Ca2Au3As4 (P4mm)

This crystal was built from Ca2Ni3As4 (P4mm; itself a constructed crystal) by replacing Ni by Co, then replacing Co by Au.

Structure relaxed by r2SCAN in the program VASP. Also run on that structure: the hybrid HSE06 (VASP). Relaxed separately: PBEsol (Quantum ESPRESSO) and the machine-learned potential MACE-MPA-0.

Computing times, on virtual CPUs of a shared Intel Xeon server
Method | k-points | One run
r2SCAN (VASP) | 8×8×3 | not given
r2SCAN (GPAW) | 8×8×3 | 1.7 min on 8 CPUs
PBEsol (Quantum ESPRESSO) | 8×8×3 | not given
LAK (VASP) | 8×8×3 | not given
mBEEF (VASP) | 8×8×3 | not given
HSE06 (VASP) | 8×8×4 | not given
MACE-MPA-0 | n/a | under 1 s on 1 CPU
One run is the wall time to compute the 9-atom cell from scratch, at fixed geometry with those k-points, plus any analysis of its bands, orbitals and charges, which differs between methods. HSE06 (VASP) takes its exact exchange from every second k-point along each axis.

A machine-learned potential finds that this structure, once disturbed, distorts and gains at least 40 meV per atom. HSE06 tends to make a metal's bands too wide and its moments too large, so a GGA is often nearer to measurement. The density of states is a broadened average over interpolated bands, and can be 20% or more from the value at the Fermi level itself.

{"space_group": "P4mm (No. 99)", "abc_angstrom": [4.217, 4.217, 10.831], "angles": [90, 90, 90], "sites": [["Ca", "1a", 0, 0, 0.991], ["Ca", "1b", 0.5, 0.5, 0.4932], ["Au", "1a", 0, 0, 0.3761], ["Au", "2c", 0, 0.5, 0.7556], ["As", "1a", 0, 0, 0.6026], ["As", "1b", 0.5, 0.5, 0.9082], ["As", "2c", 0, 0.5, 0.2195]]}

Property | r2SCAN | HSE06 | PBEsol | MACE-MPA-0
Formation energy (eV/atom) | −0.482 | n/a | −0.450 | −0.467
Volume per atom (Å³) | 21.40 | n/a | 20.71 | 21.91
Density of states at E_F (states/eV per atom) | 0.42 | 0.30 | 0.43 | n/a

It has no band gap in r2SCAN, and the states at the Fermi level are mainly As p and Au d. It has none in HSE06 either.

At 0 K, MACE-MPA-0 finds it unstable, with imaginary vibration at the zone centre (down to 114i cm⁻¹).